Relaxed structures from a DFT study of these cases:
- a single Rh adatom on Mo(110)
- a 2-atom Rh cluster on Mo(110)
- a 3-atom Rh cluster on Mo(110)
- a 4-atom Rh cluster on Mo(110)
- a 5-atom Rh cluster on Mo(110)
- a 6-atom Rh cluster on Mo(110)

They can include metastable forms and reference structures, such as a clean host or a free molecule. Learned potentials proposed many of the starting structures, and made any amorphous part.

A slab (Mo96Rh), relaxed in r2SCAN+rVV10 with the first 48 atoms held:
97
Lattice="10.8887 -7.6995 0 7.2591 10.266 0 0 0 25.2" pbc="T T F"
Mo 7.259 -5.133 2
Mo 9.981 -5.133 2
Mo 3.63 -2.566 2
Mo 6.352 -2.566 2
Mo 9.074 -2.566 2
Mo 11.796 -2.566 2
Mo 0 0 2
Mo 2.722 0 2
Mo 5.444 0 2
Mo 8.166 0 2
Mo 10.889 0 2
Mo 13.611 0 2
Mo 1.815 2.566 2
Mo 4.537 2.566 2
Mo 7.259 2.566 2
Mo 9.981 2.566 2
Mo 12.704 2.566 2
Mo 15.426 2.566 2
Mo 3.63 5.133 2
Mo 6.352 5.133 2
Mo 9.074 5.133 2
Mo 11.796 5.133 2
Mo 5.444 7.7 2
Mo 8.166 7.7 2
Mo 9.074 -6.416 4.223
Mo 5.444 -3.85 4.223
Mo 8.166 -3.85 4.223
Mo 10.889 -3.85 4.223
Mo 1.815 -1.283 4.223
Mo 4.537 -1.283 4.223
Mo 7.259 -1.283 4.223
Mo 9.981 -1.283 4.223
Mo 12.704 -1.283 4.223
Mo 0.907 1.283 4.223
Mo 3.63 1.283 4.223
Mo 6.352 1.283 4.223
Mo 9.074 1.283 4.223
Mo 11.796 1.283 4.223
Mo 14.518 1.283 4.223
Mo 2.722 3.85 4.223
Mo 5.444 3.85 4.223
Mo 8.166 3.85 4.223
Mo 10.889 3.85 4.223
Mo 13.611 3.85 4.223
Mo 4.537 6.416 4.223
Mo 7.259 6.416 4.223
Mo 9.981 6.416 4.223
Mo 6.352 8.983 4.223
Mo 9.979 2.563 6.449
Mo 11.798 5.136 6.449
Mo 3.643 5.153 6.424
Mo 7.245 10.247 6.424
Mo 7.265 -5.131 6.456
Mo 9.986 -5.139 6.459
Mo 3.63 -2.56 6.456
Mo 6.353 -2.565 6.461
Mo 9.079 -2.57 6.453
Mo 11.803 -2.569 6.459
Mo 2.715 0.003 6.459
Mo 5.439 0.004 6.454
Mo 8.165 -0.002 6.461
Mo 10.888 -0.006 6.456
Mo 13.611 0.004 6.455
Mo 1.815 2.567 6.466
Mo 4.532 2.573 6.459
Mo 7.253 2.564 6.456
Mo 12.699 2.569 6.453
Mo 15.422 2.565 6.455
Mo 6.355 5.134 6.455
Mo 9.078 5.13 6.453
Mo 5.444 7.699 6.451
Mo 8.166 7.695 6.455
Mo 8.192 -3.854 8.588
Mo 10.899 -3.857 8.64
Mo 4.524 -1.261 8.588
Mo 7.259 -1.283 8.587
Mo 9.994 -1.306 8.588
Mo 12.717 -1.282 8.587
Mo 0.865 1.224 8.632
Mo 3.619 1.291 8.64
Mo 6.326 1.288 8.588
Mo 9.075 1.285 8.591
Mo 11.775 1.293 8.584
Mo 14.521 1.281 8.586
Mo 8.183 3.833 8.584
Mo 10.889 3.85 8.589
Mo 16.337 3.837 8.587
Mo 2.764 3.909 8.631
Mo 5.441 3.863 8.587
Mo 13.595 3.866 8.584
Mo 4.541 6.422 8.578
Mo 7.256 6.418 8.586
Mo 10.002 6.407 8.584
Mo 12.702 6.414 8.591
Mo 6.348 8.977 8.578
Mo 9.06 8.982 8.587
Rh 1.816 2.568 10.416

A slab (Mo96Rh), relaxed in RPBE with the first 48 atoms held:
97
Lattice="10.9981 -7.7769 0 7.3321 10.3691 0 0 0 25.4533" pbc="T T F"
Mo 7.332 -5.185 2.02
Mo 10.081 -5.185 2.02
Mo 3.667 -2.592 2.02
Mo 6.416 -2.592 2.02
Mo 9.165 -2.592 2.02
Mo 11.915 -2.592 2.02
Mo 0 0 2.02
Mo 2.749 0 2.02
Mo 5.499 0 2.02
Mo 8.248 0 2.02
Mo 10.998 0 2.02
Mo 13.748 0 2.02
Mo 1.833 2.592 2.02
Mo 4.583 2.592 2.02
Mo 7.332 2.592 2.02
Mo 10.081 2.592 2.02
Mo 12.832 2.592 2.02
Mo 15.581 2.592 2.02
Mo 3.667 5.185 2.02
Mo 6.416 5.185 2.02
Mo 9.165 5.185 2.02
Mo 11.915 5.185 2.02
Mo 5.499 7.777 2.02
Mo 8.248 7.777 2.02
Mo 9.165 -6.481 4.265
Mo 5.499 -3.889 4.265
Mo 8.248 -3.889 4.265
Mo 10.998 -3.889 4.265
Mo 1.833 -1.296 4.265
Mo 4.583 -1.296 4.265
Mo 7.332 -1.296 4.265
Mo 10.081 -1.296 4.265
Mo 12.832 -1.296 4.265
Mo 0.916 1.296 4.265
Mo 3.667 1.296 4.265
Mo 6.416 1.296 4.265
Mo 9.165 1.296 4.265
Mo 11.915 1.296 4.265
Mo 14.664 1.296 4.265
Mo 2.749 3.889 4.265
Mo 5.499 3.889 4.265
Mo 8.248 3.889 4.265
Mo 10.998 3.889 4.265
Mo 13.748 3.889 4.265
Mo 4.583 6.48 4.265
Mo 7.332 6.48 4.265
Mo 10.081 6.48 4.265
Mo 6.416 9.073 4.265
Mo 7.338 -5.182 6.521
Mo 10.087 -5.192 6.525
Mo 3.666 -2.586 6.521
Mo 6.417 -2.59 6.526
Mo 9.172 -2.597 6.519
Mo 11.923 -2.595 6.525
Mo 2.741 0.003 6.525
Mo 5.493 0.005 6.519
Mo 8.247 -0.002 6.526
Mo 10.998 -0.007 6.521
Mo 13.748 0.004 6.52
Mo 1.833 2.592 6.534
Mo 4.577 2.599 6.525
Mo 7.326 2.59 6.521
Mo 10.079 2.589 6.514
Mo 12.827 2.595 6.518
Mo 15.577 2.591 6.52
Mo 3.68 5.205 6.487
Mo 6.42 5.186 6.52
Mo 9.169 5.182 6.518
Mo 11.917 5.188 6.514
Mo 5.499 7.777 6.517
Mo 8.249 7.773 6.52
Mo 7.318 10.349 6.487
Mo 8.275 -3.893 8.666
Mo 11.009 -3.897 8.719
Mo 4.569 -1.273 8.666
Mo 7.332 -1.296 8.664
Mo 10.095 -1.32 8.666
Mo 12.845 -1.295 8.665
Mo 0.874 1.236 8.714
Mo 3.654 1.304 8.72
Mo 6.389 1.301 8.666
Mo 9.166 1.298 8.668
Mo 11.894 1.306 8.662
Mo 14.667 1.294 8.663
Mo 2.792 3.948 8.714
Mo 5.495 3.902 8.665
Mo 8.265 3.873 8.662
Mo 10.998 3.888 8.668
Mo 13.731 3.904 8.662
Mo 16.501 3.875 8.665
Mo 4.586 6.486 8.655
Mo 7.329 6.483 8.663
Mo 10.102 6.471 8.662
Mo 12.83 6.479 8.668
Mo 6.412 9.068 8.655
Mo 9.151 9.073 8.665
Rh 1.834 2.593 10.531

A slab (Mo96Rh), relaxed in PBEsol with the first 48 atoms held:
97
Lattice="10.8412 -7.6659 0 7.2275 10.2212 0 0 0 25.0901" pbc="T T F"
Mo 7.227 -5.111 1.991
Mo 9.938 -5.111 1.991
Mo 3.614 -2.555 1.991
Mo 6.324 -2.555 1.991
Mo 9.034 -2.555 1.991
Mo 11.745 -2.555 1.991
Mo 0 0 1.991
Mo 2.71 0 1.991
Mo 5.42 0 1.991
Mo 8.13 0 1.991
Mo 10.841 0 1.991
Mo 13.552 0 1.991
Mo 1.807 2.555 1.991
Mo 4.517 2.555 1.991
Mo 7.227 2.555 1.991
Mo 9.937 2.555 1.991
Mo 12.649 2.555 1.991
Mo 15.359 2.555 1.991
Mo 3.614 5.111 1.991
Mo 6.324 5.111 1.991
Mo 9.035 5.111 1.991
Mo 11.745 5.111 1.991
Mo 5.42 7.666 1.991
Mo 8.13 7.666 1.991
Mo 9.034 -6.388 4.205
Mo 5.42 -3.833 4.205
Mo 8.13 -3.833 4.205
Mo 10.841 -3.833 4.205
Mo 1.807 -1.277 4.205
Mo 4.517 -1.277 4.205
Mo 7.227 -1.278 4.205
Mo 9.938 -1.278 4.205
Mo 12.649 -1.277 4.205
Mo 0.903 1.277 4.205
Mo 3.614 1.277 4.205
Mo 6.324 1.277 4.205
Mo 9.034 1.277 4.205
Mo 11.745 1.277 4.205
Mo 14.455 1.277 4.205
Mo 2.71 3.833 4.205
Mo 5.42 3.833 4.205
Mo 8.13 3.833 4.205
Mo 10.841 3.833 4.205
Mo 13.552 3.833 4.205
Mo 4.517 6.388 4.205
Mo 7.227 6.388 4.205
Mo 9.938 6.388 4.205
Mo 6.324 8.944 4.205
Mo 7.233 -5.108 6.424
Mo 9.943 -5.117 6.427
Mo 6.325 -2.554 6.429
Mo 9.039 -2.559 6.421
Mo 11.752 -2.558 6.427
Mo 3.614 -2.549 6.424
Mo 2.703 0.003 6.427
Mo 5.415 0.004 6.421
Mo 8.13 -0.002 6.429
Mo 10.841 -0.006 6.424
Mo 13.552 0.004 6.423
Mo 1.807 2.555 6.434
Mo 4.512 2.562 6.427
Mo 7.222 2.553 6.424
Mo 9.936 2.552 6.416
Mo 12.644 2.558 6.421
Mo 15.354 2.554 6.423
Mo 3.627 5.13 6.392
Mo 6.328 5.112 6.423
Mo 9.038 5.108 6.42
Mo 11.747 5.114 6.417
Mo 5.421 7.666 6.419
Mo 8.131 7.662 6.423
Mo 7.214 10.202 6.392
Mo 8.156 -3.837 8.543
Mo 4.504 -1.255 8.543
Mo 7.228 -1.278 8.542
Mo 9.95 -1.301 8.543
Mo 12.662 -1.277 8.542
Mo 6.298 1.282 8.543
Mo 9.036 1.279 8.546
Mo 11.724 1.287 8.539
Mo 14.458 1.276 8.541
Mo 5.417 3.846 8.542
Mo 8.147 3.817 8.539
Mo 10.841 3.833 8.544
Mo 13.535 3.849 8.539
Mo 16.266 3.82 8.542
Mo 4.521 6.394 8.533
Mo 7.225 6.39 8.541
Mo 9.959 6.379 8.539
Mo 12.647 6.386 8.546
Mo 6.32 8.938 8.533
Mo 9.021 8.943 8.542
Mo 10.852 -3.841 8.595
Mo 0.862 1.219 8.586
Mo 3.603 1.285 8.595
Mo 2.752 3.892 8.586
Rh 1.808 2.556 10.364

A slab (Mo96Rh2), relaxed in r2SCAN+rVV10 with the first 48 atoms held:
98
Lattice="10.8887 -7.6995 0 7.2591 10.266 0 0 0 25.2" pbc="T T F"
Mo 7.259 -5.133 2
Mo 9.981 -5.133 2
Mo 3.63 -2.566 2
Mo 6.352 -2.566 2
Mo 9.074 -2.566 2
Mo 11.796 -2.566 2
Mo 0 0 2
Mo 2.722 0 2
Mo 5.444 0 2
Mo 8.166 0 2
Mo 10.889 0 2
Mo 13.611 0 2
Mo 1.815 2.566 2
Mo 4.537 2.566 2
Mo 7.259 2.566 2
Mo 9.981 2.566 2
Mo 12.704 2.566 2
Mo 15.426 2.566 2
Mo 3.63 5.133 2
Mo 6.352 5.133 2
Mo 9.074 5.133 2
Mo 11.796 5.133 2
Mo 5.444 7.7 2
Mo 8.166 7.7 2
Mo 9.074 -6.416 4.223
Mo 5.444 -3.85 4.223
Mo 8.166 -3.85 4.223
Mo 10.889 -3.85 4.223
Mo 1.815 -1.283 4.223
Mo 4.537 -1.283 4.223
Mo 7.259 -1.283 4.223
Mo 9.981 -1.283 4.223
Mo 12.704 -1.283 4.223
Mo 0.907 1.283 4.223
Mo 3.63 1.283 4.223
Mo 6.352 1.283 4.223
Mo 9.074 1.283 4.223
Mo 11.796 1.283 4.223
Mo 14.518 1.283 4.223
Mo 2.722 3.85 4.223
Mo 5.444 3.85 4.223
Mo 8.166 3.85 4.223
Mo 10.889 3.85 4.223
Mo 13.611 3.85 4.223
Mo 4.537 6.416 4.223
Mo 7.259 6.416 4.223
Mo 9.981 6.416 4.223
Mo 6.352 8.983 4.223
Mo 7.264 -5.109 6.429
Mo 9.076 -2.567 6.45
Mo 6.364 -2.542 6.425
Mo 8.165 0 6.45
Mo 10.876 -0.025 6.425
Mo 9.977 2.542 6.429
Mo 1.815 2.56 6.447
Mo 4.536 2.572 6.447
Mo 9.981 -5.134 6.455
Mo 11.802 -2.575 6.452
Mo 14.52 -2.559 6.452
Mo 2.721 -0.008 6.452
Mo 5.438 0.008 6.452
Mo 13.604 0.009 6.461
Mo 16.325 0.008 6.465
Mo 7.259 2.568 6.455
Mo 12.699 2.566 6.469
Mo 15.418 2.577 6.455
Mo 18.14 2.561 6.461
Mo 6.359 5.139 6.461
Mo 9.081 5.122 6.455
Mo 11.8 5.134 6.469
Mo 8.175 7.691 6.465
Mo 10.896 7.69 6.461
Mo 9.055 -6.401 8.588
Mo 10.899 -3.857 8.585
Mo 5.494 -3.759 8.628
Mo 8.177 -3.833 8.572
Mo 4.526 -1.273 8.591
Mo 7.263 -1.268 8.573
Mo 9.977 -1.299 8.572
Mo 12.715 -1.294 8.591
Mo 15.413 -1.272 8.588
Mo 11.746 1.191 8.629
Mo 0.919 1.27 8.585
Mo 3.613 1.292 8.584
Mo 6.341 1.291 8.586
Mo 9.063 1.267 8.572
Mo 17.205 1.286 8.583
Mo 2.739 3.841 8.583
Mo 8.184 3.835 8.588
Mo 5.433 3.863 8.585
Mo 7.293 6.412 8.584
Mo 9.087 8.972 8.588
Mo 14.482 1.337 8.66
Mo 10.851 3.765 8.655
Mo 13.648 3.934 8.655
Mo 10.017 6.361 8.66
Rh 12.647 2.492 10.431
Rh 11.852 5.207 10.431

A slab (Mo96Rh2), relaxed in RPBE with the first 48 atoms held:
98
Lattice="10.9981 -7.7769 0 7.3321 10.3691 0 0 0 25.4533" pbc="T T F"
Mo 7.332 -5.185 2.02
Mo 10.081 -5.185 2.02
Mo 3.667 -2.592 2.02
Mo 6.416 -2.592 2.02
Mo 9.165 -2.592 2.02
Mo 11.915 -2.592 2.02
Mo 0 0 2.02
Mo 2.749 0 2.02
Mo 5.499 0 2.02
Mo 8.248 0 2.02
Mo 10.998 0 2.02
Mo 13.748 0 2.02
Mo 1.833 2.592 2.02
Mo 4.583 2.592 2.02
Mo 7.332 2.592 2.02
Mo 10.081 2.592 2.02
Mo 12.832 2.592 2.02
Mo 15.581 2.592 2.02
Mo 3.667 5.185 2.02
Mo 6.416 5.185 2.02
Mo 9.165 5.185 2.02
Mo 11.915 5.185 2.02
Mo 5.499 7.777 2.02
Mo 8.248 7.777 2.02
Mo 9.165 -6.481 4.265
Mo 5.499 -3.889 4.265
Mo 8.248 -3.889 4.265
Mo 10.998 -3.889 4.265
Mo 1.833 -1.296 4.265
Mo 4.583 -1.296 4.265
Mo 7.332 -1.296 4.265
Mo 10.081 -1.296 4.265
Mo 12.832 -1.296 4.265
Mo 0.916 1.296 4.265
Mo 3.667 1.296 4.265
Mo 6.416 1.296 4.265
Mo 9.165 1.296 4.265
Mo 11.915 1.296 4.265
Mo 14.664 1.296 4.265
Mo 2.749 3.889 4.265
Mo 5.499 3.889 4.265
Mo 8.248 3.889 4.265
Mo 10.998 3.889 4.265
Mo 13.748 3.889 4.265
Mo 4.583 6.48 4.265
Mo 7.332 6.48 4.265
Mo 10.081 6.48 4.265
Mo 6.416 9.073 4.265
Mo 7.337 -5.159 6.492
Mo 10.082 -5.185 6.52
Mo 6.428 -2.567 6.483
Mo 9.169 -2.592 6.513
Mo 11.921 -2.602 6.517
Mo 14.665 -2.582 6.517
Mo 2.748 -0.01 6.517
Mo 5.492 0.01 6.517
Mo 8.245 -0.001 6.514
Mo 10.986 -0.025 6.483
Mo 13.738 0.01 6.528
Mo 16.487 0.008 6.533
Mo 1.835 2.584 6.514
Mo 4.581 2.6 6.514
Mo 7.332 2.593 6.52
Mo 10.077 2.567 6.492
Mo 12.824 2.591 6.546
Mo 15.57 2.604 6.527
Mo 18.322 2.589 6.527
Mo 6.424 5.188 6.527
Mo 9.176 5.172 6.527
Mo 11.921 5.186 6.546
Mo 8.258 7.769 6.533
Mo 11.007 7.767 6.528
Mo 8.253 -3.871 8.646
Mo 7.333 -1.284 8.646
Mo 10.081 -1.309 8.646
Mo 9.161 1.279 8.646
Mo 9.141 -6.464 8.668
Mo 11.011 -3.899 8.661
Mo 5.554 -3.796 8.714
Mo 4.576 -1.286 8.67
Mo 12.838 -1.307 8.67
Mo 15.571 -1.28 8.663
Mo 11.86 1.204 8.713
Mo 0.928 1.282 8.662
Mo 3.653 1.306 8.665
Mo 6.403 1.307 8.661
Mo 17.379 1.301 8.667
Mo 14.633 1.356 8.743
Mo 2.762 3.878 8.665
Mo 5.488 3.903 8.662
Mo 8.273 3.872 8.668
Mo 10.113 6.422 8.743
Mo 7.367 6.477 8.667
Mo 9.175 9.057 8.664
Mo 10.966 3.803 8.751
Mo 13.78 3.974 8.752
Rh 12.789 2.494 10.556
Rh 11.955 5.284 10.556

A slab (Mo96Rh2), relaxed in PBEsol with the first 48 atoms held:
98
Lattice="10.8412 -7.6659 0 7.2275 10.2212 0 0 0 25.0901" pbc="T T F"
Mo 7.227 -5.111 1.991
Mo 9.938 -5.111 1.991
Mo 3.614 -2.555 1.991
Mo 6.324 -2.555 1.991
Mo 9.034 -2.555 1.991
Mo 11.745 -2.555 1.991
Mo 0 0 1.991
Mo 2.71 0 1.991
Mo 5.42 0 1.991
Mo 8.13 0 1.991
Mo 10.841 0 1.991
Mo 13.552 0 1.991
Mo 1.807 2.555 1.991
Mo 4.517 2.555 1.991
Mo 7.227 2.555 1.991
Mo 9.937 2.555 1.991
Mo 12.649 2.555 1.991
Mo 15.359 2.555 1.991
Mo 3.614 5.111 1.991
Mo 6.324 5.111 1.991
Mo 9.035 5.111 1.991
Mo 11.745 5.111 1.991
Mo 5.42 7.666 1.991
Mo 8.13 7.666 1.991
Mo 9.034 -6.388 4.205
Mo 5.42 -3.833 4.205
Mo 8.13 -3.833 4.205
Mo 10.841 -3.833 4.205
Mo 1.807 -1.277 4.205
Mo 4.517 -1.277 4.205
Mo 7.227 -1.278 4.205
Mo 9.938 -1.278 4.205
Mo 12.649 -1.277 4.205
Mo 0.903 1.277 4.205
Mo 3.614 1.277 4.205
Mo 6.324 1.277 4.205
Mo 9.034 1.277 4.205
Mo 11.745 1.277 4.205
Mo 14.455 1.277 4.205
Mo 2.71 3.833 4.205
Mo 5.42 3.833 4.205
Mo 8.13 3.833 4.205
Mo 10.841 3.833 4.205
Mo 13.552 3.833 4.205
Mo 4.517 6.388 4.205
Mo 7.227 6.388 4.205
Mo 9.938 6.388 4.205
Mo 6.324 8.944 4.205
Mo 7.233 -5.088 6.397
Mo 9.938 -5.112 6.422
Mo 9.038 -2.555 6.417
Mo 11.752 -2.565 6.42
Mo 6.334 -2.532 6.392
Mo 14.457 -2.546 6.419
Mo 2.708 -0.009 6.419
Mo 5.414 0.009 6.42
Mo 8.127 0 6.417
Mo 10.831 -0.023 6.391
Mo 13.544 0.009 6.429
Mo 16.253 0.007 6.436
Mo 1.808 2.548 6.416
Mo 9.932 2.533 6.397
Mo 4.516 2.563 6.416
Mo 7.227 2.557 6.422
Mo 12.642 2.554 6.448
Mo 15.349 2.565 6.43
Mo 18.061 2.551 6.429
Mo 6.332 5.115 6.429
Mo 9.043 5.101 6.43
Mo 11.751 5.112 6.449
Mo 8.14 7.658 6.436
Mo 10.848 7.657 6.43
Mo 9.02 -6.373 8.549
Mo 8.145 -3.814 8.527
Mo 10.855 -3.845 8.539
Mo 4.508 -1.257 8.549
Mo 7.229 -1.259 8.525
Mo 9.937 -1.296 8.525
Mo 12.657 -1.298 8.548
Mo 15.35 -1.259 8.54
Mo 0.912 1.263 8.539
Mo 3.6 1.286 8.541
Mo 6.311 1.29 8.539
Mo 9.021 1.259 8.527
Mo 17.133 1.282 8.546
Mo 2.724 3.824 8.541
Mo 5.412 3.848 8.539
Mo 8.145 3.818 8.549
Mo 7.261 6.385 8.545
Mo 9.042 8.926 8.541
Mo 5.479 -3.723 8.584
Mo 11.687 1.168 8.583
Mo 14.414 1.34 8.619
Mo 10.804 3.733 8.617
Mo 13.589 3.934 8.617
Mo 9.979 6.327 8.619
Rh 12.583 2.493 10.371
Rh 11.809 5.174 10.372

A slab (Mo96Rh3), relaxed in r2SCAN+rVV10 with the first 48 atoms held:
99
Lattice="10.8887 -7.6995 0 7.2591 10.266 0 0 0 25.2" pbc="T T F"
Mo 7.259 -5.133 2
Mo 9.981 -5.133 2
Mo 3.63 -2.566 2
Mo 6.352 -2.566 2
Mo 9.074 -2.566 2
Mo 11.796 -2.566 2
Mo 0 0 2
Mo 2.722 0 2
Mo 5.444 0 2
Mo 8.166 0 2
Mo 10.889 0 2
Mo 13.611 0 2
Mo 1.815 2.566 2
Mo 4.537 2.566 2
Mo 7.259 2.566 2
Mo 9.981 2.566 2
Mo 12.704 2.566 2
Mo 15.426 2.566 2
Mo 3.63 5.133 2
Mo 6.352 5.133 2
Mo 9.074 5.133 2
Mo 11.796 5.133 2
Mo 5.444 7.7 2
Mo 8.166 7.7 2
Mo 9.074 -6.416 4.223
Mo 5.444 -3.85 4.223
Mo 8.166 -3.85 4.223
Mo 10.889 -3.85 4.223
Mo 1.815 -1.283 4.223
Mo 4.537 -1.283 4.223
Mo 7.259 -1.283 4.223
Mo 9.981 -1.283 4.223
Mo 12.704 -1.283 4.223
Mo 0.907 1.283 4.223
Mo 3.63 1.283 4.223
Mo 6.352 1.283 4.223
Mo 9.074 1.283 4.223
Mo 11.796 1.283 4.223
Mo 14.518 1.283 4.223
Mo 2.722 3.85 4.223
Mo 5.444 3.85 4.223
Mo 8.166 3.85 4.223
Mo 10.889 3.85 4.223
Mo 13.611 3.85 4.223
Mo 4.537 6.416 4.223
Mo 7.259 6.416 4.223
Mo 9.981 6.416 4.223
Mo 6.352 8.983 4.223
Mo 12.711 -5.105 6.426
Mo 11.802 -2.54 6.424
Mo 2.724 0.026 6.428
Mo 10.886 0.011 6.446
Mo 13.611 0.002 6.449
Mo 15.424 2.54 6.429
Mo 4.537 2.565 6.449
Mo 7.262 2.556 6.446
Mo 3.629 5.133 6.448
Mo 6.346 5.106 6.425
Mo 5.437 7.672 6.426
Mo 9.987 -5.138 6.472
Mo 3.619 -2.551 6.467
Mo 6.353 -2.577 6.466
Mo 9.079 -2.577 6.457
Mo 0 0 6.48
Mo 5.444 -0.004 6.46
Mo 8.168 -0.011 6.451
Mo 9.979 2.578 6.451
Mo 12.704 2.571 6.46
Mo 9.068 5.143 6.457
Mo 11.795 5.143 6.466
Mo 14.529 5.118 6.467
Mo 8.161 7.705 6.472
Mo 5.444 -3.85 8.587
Mo 13.62 -3.827 8.57
Mo 10.922 -3.75 8.626
Mo 4.509 -1.272 8.588
Mo 7.276 -1.311 8.584
Mo 9.973 -1.276 8.596
Mo 12.691 -1.259 8.573
Mo 3.623 1.303 8.576
Mo 6.359 1.276 8.586
Mo 9.074 1.283 8.579
Mo 11.788 1.29 8.586
Mo 14.525 1.264 8.576
Mo 5.456 3.826 8.573
Mo 8.175 3.842 8.596
Mo 13.638 3.838 8.587
Mo 10.871 3.877 8.584
Mo 7.226 6.316 8.626
Mo 4.528 6.393 8.569
Mo 11.854 -6.305 8.651
Mo 8.199 -3.89 8.658
Mo 1.827 -1.172 8.679
Mo 16.32 3.738 8.679
Mo 9.949 6.456 8.658
Mo 6.293 8.871 8.651
Rh 10.028 -5.061 10.44
Rh 0 -0.001 10.448
Rh 8.122 7.627 10.44

A slab (Mo96Rh3), relaxed in RPBE with the first 48 atoms held:
99
Lattice="10.9981 -7.7769 0 7.3321 10.3691 0 0 0 25.4533" pbc="T T F"
Mo 7.332 -5.185 2.02
Mo 10.081 -5.185 2.02
Mo 3.667 -2.592 2.02
Mo 6.416 -2.592 2.02
Mo 9.165 -2.592 2.02
Mo 11.915 -2.592 2.02
Mo 0 0 2.02
Mo 2.749 0 2.02
Mo 5.499 0 2.02
Mo 8.248 0 2.02
Mo 10.998 0 2.02
Mo 13.748 0 2.02
Mo 1.833 2.592 2.02
Mo 4.583 2.592 2.02
Mo 7.332 2.592 2.02
Mo 10.081 2.592 2.02
Mo 12.832 2.592 2.02
Mo 15.581 2.592 2.02
Mo 3.667 5.185 2.02
Mo 6.416 5.185 2.02
Mo 9.165 5.185 2.02
Mo 11.915 5.185 2.02
Mo 5.499 7.777 2.02
Mo 8.248 7.777 2.02
Mo 9.165 -6.481 4.265
Mo 5.499 -3.889 4.265
Mo 8.248 -3.889 4.265
Mo 10.998 -3.889 4.265
Mo 1.833 -1.296 4.265
Mo 4.583 -1.296 4.265
Mo 7.332 -1.296 4.265
Mo 10.081 -1.296 4.265
Mo 12.832 -1.296 4.265
Mo 0.916 1.296 4.265
Mo 3.667 1.296 4.265
Mo 6.416 1.296 4.265
Mo 9.165 1.296 4.265
Mo 11.915 1.296 4.265
Mo 14.664 1.296 4.265
Mo 2.749 3.889 4.265
Mo 5.499 3.889 4.265
Mo 8.248 3.889 4.265
Mo 10.998 3.889 4.265
Mo 13.748 3.889 4.265
Mo 4.583 6.48 4.265
Mo 7.332 6.48 4.265
Mo 10.081 6.48 4.265
Mo 6.416 9.073 4.265
Mo 10.089 -5.189 6.547
Mo 12.837 -5.154 6.489
Mo 3.652 -2.576 6.537
Mo 6.417 -2.603 6.533
Mo 9.171 -2.604 6.524
Mo 11.921 -2.564 6.482
Mo 2.747 0.029 6.494
Mo 5.497 -0.004 6.525
Mo 8.25 -0.013 6.516
Mo 10.996 0.013 6.512
Mo 13.748 0.002 6.513
Mo 4.582 2.59 6.513
Mo 7.334 2.579 6.512
Mo 10.08 2.606 6.516
Mo 12.833 2.596 6.525
Mo 15.584 2.564 6.494
Mo 3.666 5.184 6.51
Mo 6.409 5.157 6.483
Mo 9.159 5.196 6.524
Mo 11.913 5.195 6.533
Mo 14.678 5.168 6.537
Mo 5.494 7.747 6.489
Mo 8.241 7.782 6.547
Mo 0 0 6.559
Mo 13.751 -3.866 8.642
Mo 12.818 -1.275 8.646
Mo 5.512 3.867 8.646
Mo 4.579 6.458 8.642
Mo 11.968 -6.367 8.746
Mo 5.499 -3.888 8.668
Mo 8.277 -3.933 8.738
Mo 11.037 -3.785 8.711
Mo 4.551 -1.282 8.668
Mo 7.347 -1.325 8.661
Mo 10.078 -1.287 8.675
Mo 3.652 1.317 8.651
Mo 6.424 1.286 8.663
Mo 9.165 1.296 8.66
Mo 11.907 1.306 8.663
Mo 14.678 1.275 8.651
Mo 8.252 3.879 8.675
Mo 10.983 3.918 8.661
Mo 13.779 3.875 8.668
Mo 7.294 6.378 8.71
Mo 10.053 6.526 8.738
Mo 6.362 8.959 8.746
Mo 1.843 -1.18 8.774
Mo 16.487 3.772 8.773
Rh 10.102 -5.079 10.561
Rh 0 0 10.575
Rh 8.227 7.671 10.561
